Relaxed structures: R3m NiS(02-21) on F-43m LiAlSi(110)

3 cells of NiS(02-21) on 4 of LiAlSi(110), with [10-1-2] along [001]; the film is strained by +1.9% and −0.7% in the plane and −0.2% along its normal. The learned potential PET-MAD placed the film on the substrate, for up to three pairs of terminations. DFT then relaxed up to 6 Å on each side of the interface, with the rest of the substrate held and the rest of the film rigid, and the same atoms of each slab alone.

The interface (44 Al, 44 Li, 45 Ni, 45 S and 44 Si atoms), relaxed in r2SCAN+rVV10:
222
Lattice="0 5.9088 0 -16.7125 0 0 0 0 48" pbc="T T F"
Li -16.71 0.161 7.063
Li -12.532 0.161 7.063
Li -8.354 0.161 7.063
Li -4.176 0.161 7.063
Si -14.622 4.47 7.314
Si -10.444 4.47 7.314
Si -6.266 4.47 7.314
Si -2.087 4.47 7.314
Al -12.533 3.345 7.851
Al -8.355 3.345 7.851
Al -4.177 3.345 7.851
Al 0.001 3.345 7.851
Al -14.619 5.857 9.419
Al -10.441 5.857 9.419
Al -6.263 5.857 9.419
Al -2.085 5.857 9.419
Si -16.709 1.431 9.45
Si -12.531 1.431 9.45
Si -8.353 1.431 9.45
Si -4.175 1.431 9.45
Li -14.622 2.922 9.517
Li -10.444 2.922 9.517
Li -6.266 2.922 9.517
Li -2.088 2.922 9.517
Al -16.71 2.965 11.542
Al -12.532 2.965 11.542
Al -8.354 2.965 11.542
Al -4.176 2.965 11.542
Li -12.533 0.005 11.553
Li -8.355 0.005 11.553
Li -4.177 0.005 11.553
Li 0.001 0.005 11.553
Si -14.621 4.444 11.567
Si -10.443 4.444 11.567
Si -6.265 4.444 11.567
Si -2.087 4.444 11.567
Al -14.623 0 13.628
Al -10.445 0 13.628
Al -6.267 0 13.628
Al -2.089 0 13.628
Si -12.534 1.477 13.628
Si -8.356 1.477 13.628
Si -4.178 1.477 13.628
Si 0 1.477 13.628
Li -14.623 2.954 13.628
Li -10.445 2.954 13.628
Li -6.267 2.954 13.628
Li -2.089 2.954 13.628
Li -12.534 0 15.717
Li -8.356 0 15.717
Li -4.178 0 15.717
Li 0 0 15.717
Al -12.534 2.954 15.717
Al -8.356 2.954 15.717
Al -4.178 2.954 15.717
Al 0 2.954 15.717
Si -14.623 4.432 15.717
Si -10.445 4.432 15.717
Si -6.267 4.432 15.717
Si -2.089 4.432 15.717
Al -14.623 0 17.806
Al -10.445 0 17.806
Al -6.267 0 17.806
Al -2.089 0 17.806
Si -12.534 1.477 17.806
Si -8.356 1.477 17.806
Si -4.178 1.477 17.806
Si 0 1.477 17.806
Li -14.623 2.954 17.806
Li -10.445 2.954 17.806
Li -6.267 2.954 17.806
Li -2.089 2.954 17.806
Li -12.534 0 19.895
Li -8.356 0 19.895
Li -4.178 0 19.895
Li 0 0 19.895
Al -12.534 2.954 19.895
Al -8.356 2.954 19.895
Al -4.178 2.954 19.895
Al 0 2.954 19.895
Si -14.623 4.432 19.895
Si -10.445 4.432 19.895
Si -6.267 4.432 19.895
Si -2.089 4.432 19.895
Al -14.623 0 21.984
Al -10.445 0 21.984
Al -6.267 0 21.984
Al -2.089 0 21.984
Si -12.534 1.477 21.984
Si -8.356 1.477 21.984
Si -4.178 1.477 21.984
Si 0 1.477 21.984
Li -14.623 2.954 21.984
Li -10.445 2.954 21.984
Li -6.267 2.954 21.984
Li -2.089 2.954 21.984
Si -6.271 4.417 24.05
Li -12.539 5.864 24.034
Li -8.363 5.877 24.047
Li -0.003 0 24.088
Al -12.54 2.941 24.06
Al -8.354 2.937 24.072
Al -0.004 2.944 24.096
Al -4.19 2.953 24.071
Si -14.636 4.417 24.069
Si -10.445 4.408 24.097
Si -2.091 4.425 24.071
Li -4.181 5.898 24.057
Al -2.105 0.048 26.126
Si -12.556 1.404 26.086
Si -8.337 1.414 26.14
Si -4.204 1.473 26.149
Li -14.624 2.857 26.064
Li -10.429 2.882 26.144
Li -6.281 2.902 26.098
Li -2.082 2.913 26.127
Al -6.238 5.844 26.134
Si -16.702 1.449 26.23
Al -14.639 5.851 26.179
Al -10.453 5.898 26.195
Al -12.488 3.008 27.983
Si -2.183 4.467 28.091
Li -8.355 5.772 28.12
Al -8.412 2.914 28.173
Si -14.651 4.273 28.196
Si -6.252 4.251 28.241
Si -10.479 4.384 28.244
Li -12.491 0.149 28.312
Li -4.31 0.13 28.349
Al -4.082 2.946 28.253
Al -0.128 3.037 28.279
Li -0.309 0.231 28.614
S -6.405 0.158 29.688
S -2.848 1.587 29.823
S -11.949 2.13 30.052
S -14.143 5.423 30.061
Ni -2.751 5.368 30.139
Ni -8.263 1.004 30.231
Ni -13.743 3.315 30.25
S -8.427 3.047 30.528
S -0.872 4.551 30.536
Ni -0.758 2.303 30.617
Ni -10.54 3.89 30.64
Ni -6.403 4.104 30.721
Ni -11.978 0.044 30.77
Ni -4.724 2.197 30.764
Ni -16.018 0.213 30.939
S -9.811 0.003 31.258
S -15.372 2.267 31.282
S -4.226 4.237 31.287
Ni -1.358 0.051 32.207
Ni -7.055 2.197 32.156
Ni -12.56 4.063 32.322
S -5.105 1.489 32.824
S -1.438 2.16 32.845
S -12.528 0.234 32.912
S -10.589 3.387 32.86
S -6.914 4.249 32.925
S -16.134 5.414 33.05
Ni -10.484 1.188 33.245
Ni -3.476 3.102 33.205
Ni -14.548 1.106 33.269
Ni -16.028 3.149 33.266
Ni -9.013 5.047 33.257
Ni -4.886 5.21 33.274
S -8.291 1.211 33.721
S -2.695 5.125 33.746
S -13.84 3.147 33.76
Ni -5.593 3.126 34.522
Ni -11.177 5.087 34.534
Ni -0.006 1.134 34.562
S -14.741 0.571 35.426
S -11.032 1.244 35.431
S -3.599 2.541 35.426
S -16.603 3.213 35.431
S -9.17 4.51 35.426
S -5.461 5.183 35.431
Ni -7.514 0.208 35.728
Ni -3.397 0.301 35.73
Ni -13.085 2.178 35.728
Ni -8.967 2.271 35.73
Ni -1.943 4.148 35.728
Ni -14.538 4.24 35.73
S -1.231 0.286 36.249
S -6.802 2.255 36.249
S -12.373 4.225 36.249
Ni -9.656 0.236 36.986
Ni -15.227 2.206 36.986
Ni -4.085 4.175 36.986
S -3.952 0.315 37.906
S -13.251 1.647 37.901
S -9.523 2.285 37.906
S -2.109 3.616 37.901
S -15.094 4.254 37.906
S -7.68 5.586 37.901
Ni -6.01 1.225 38.241
Ni -1.938 1.374 38.242
Ni -11.581 3.194 38.241
Ni -7.508 3.343 38.242
Ni -0.439 5.164 38.241
Ni -13.079 5.313 38.242
S -16.478 1.323 38.588
S -5.336 3.292 38.588
S -10.907 5.262 38.588
Ni -8.132 1.314 39.559
Ni -13.703 3.284 39.559
Ni -2.561 5.253 39.559
Ni -15.616 0.378 40.372
Ni -11.509 0.474 40.376
S -6.117 0.698 40.441
S -2.466 1.448 40.445
Ni -4.475 2.347 40.372
Ni -0.367 2.444 40.376
S -11.688 2.667 40.441
S -8.036 3.417 40.445
Ni -10.046 4.317 40.372
Ni -5.938 4.414 40.376
S -0.547 4.637 40.441
S -13.607 5.387 40.445
S -9.48 0.361 41.01
S -15.051 2.331 41.01
S -3.909 4.3 41.01

The strained slab of R3m NiS(02-21) alone (45 Ni and 45 S atoms), relaxed in r2SCAN+rVV10:
90
Lattice="0 5.9088 0 -16.7125 0 0 0 0 25.6" pbc="T T F"
S -5.912 0.069 7.16
S -11.482 2.041 7.16
S -0.341 4.008 7.159
S -2.623 0.709 7.727
S -8.194 2.681 7.728
S -13.765 4.648 7.727
Ni -7.84 0.518 7.807
Ni -13.411 2.486 7.807
Ni -2.269 4.456 7.807
Ni -4.657 1.523 8.175
Ni -10.228 3.495 8.176
Ni -15.799 5.463 8.175
Ni -11.833 0.255 8.304
Ni -0.691 2.223 8.304
Ni -6.262 4.191 8.304
S -15.25 1.651 8.512
S -4.108 3.621 8.512
S -9.68 5.593 8.514
Ni -1.516 0.121 9.502
Ni -7.087 2.09 9.502
Ni -12.658 4.06 9.501
S -12.574 0.157 10.343
S -5.183 1.348 10.309
S -1.432 2.127 10.343
S -10.754 3.318 10.309
S -7.003 4.097 10.343
S -16.325 5.287 10.309
Ni -14.697 1.004 10.624
Ni -3.555 2.974 10.624
Ni -9.125 4.944 10.624
Ni -10.594 1.112 10.668
Ni -16.165 3.082 10.669
Ni -5.023 5.052 10.669
S -8.391 1.128 11.101
S -13.961 3.097 11.1
S -2.82 5.067 11.101
Ni -0.097 1.052 11.948
Ni -5.668 3.022 11.948
Ni -11.239 4.991 11.948
S -14.813 0.477 12.812
S -11.104 1.15 12.817
S -3.672 2.447 12.812
S -16.675 3.12 12.817
S -9.243 4.417 12.812
S -5.534 5.09 12.817
Ni -7.586 0.115 13.114
Ni -3.469 0.208 13.116
Ni -13.157 2.084 13.114
Ni -9.04 2.177 13.116
Ni -14.611 4.147 13.116
Ni -2.016 4.054 13.114
S -1.304 0.192 13.635
S -6.874 2.162 13.635
S -12.445 4.131 13.635
Ni -9.728 0.143 14.372
Ni -15.299 2.112 14.372
Ni -4.157 4.082 14.372
S -4.025 0.222 15.291
S -13.323 1.553 15.287
S -9.595 2.191 15.291
S -2.182 3.522 15.287
S -15.166 4.161 15.291
S -7.753 5.492 15.287
Ni -6.082 1.131 15.627
Ni -2.01 1.28 15.628
Ni -11.653 3.101 15.627
Ni -7.581 3.25 15.628
Ni -0.511 5.07 15.627
Ni -13.152 5.219 15.628
S -16.55 1.229 15.973
S -5.409 3.199 15.973
S -10.98 5.168 15.973
Ni -8.204 1.22 16.945
Ni -13.775 3.19 16.945
Ni -2.634 5.16 16.945
Ni -15.689 0.284 17.758
Ni -11.581 0.381 17.762
S -6.19 0.604 17.827
S -2.538 1.354 17.831
Ni -4.547 2.254 17.758
Ni -0.44 2.35 17.762
S -11.761 2.574 17.827
S -8.109 3.324 17.831
Ni -10.118 4.223 17.758
Ni -6.011 4.32 17.762
S -0.619 4.543 17.827
S -13.68 5.293 17.831
S -9.553 0.268 18.396
S -15.123 2.237 18.396
S -3.982 4.207 18.396
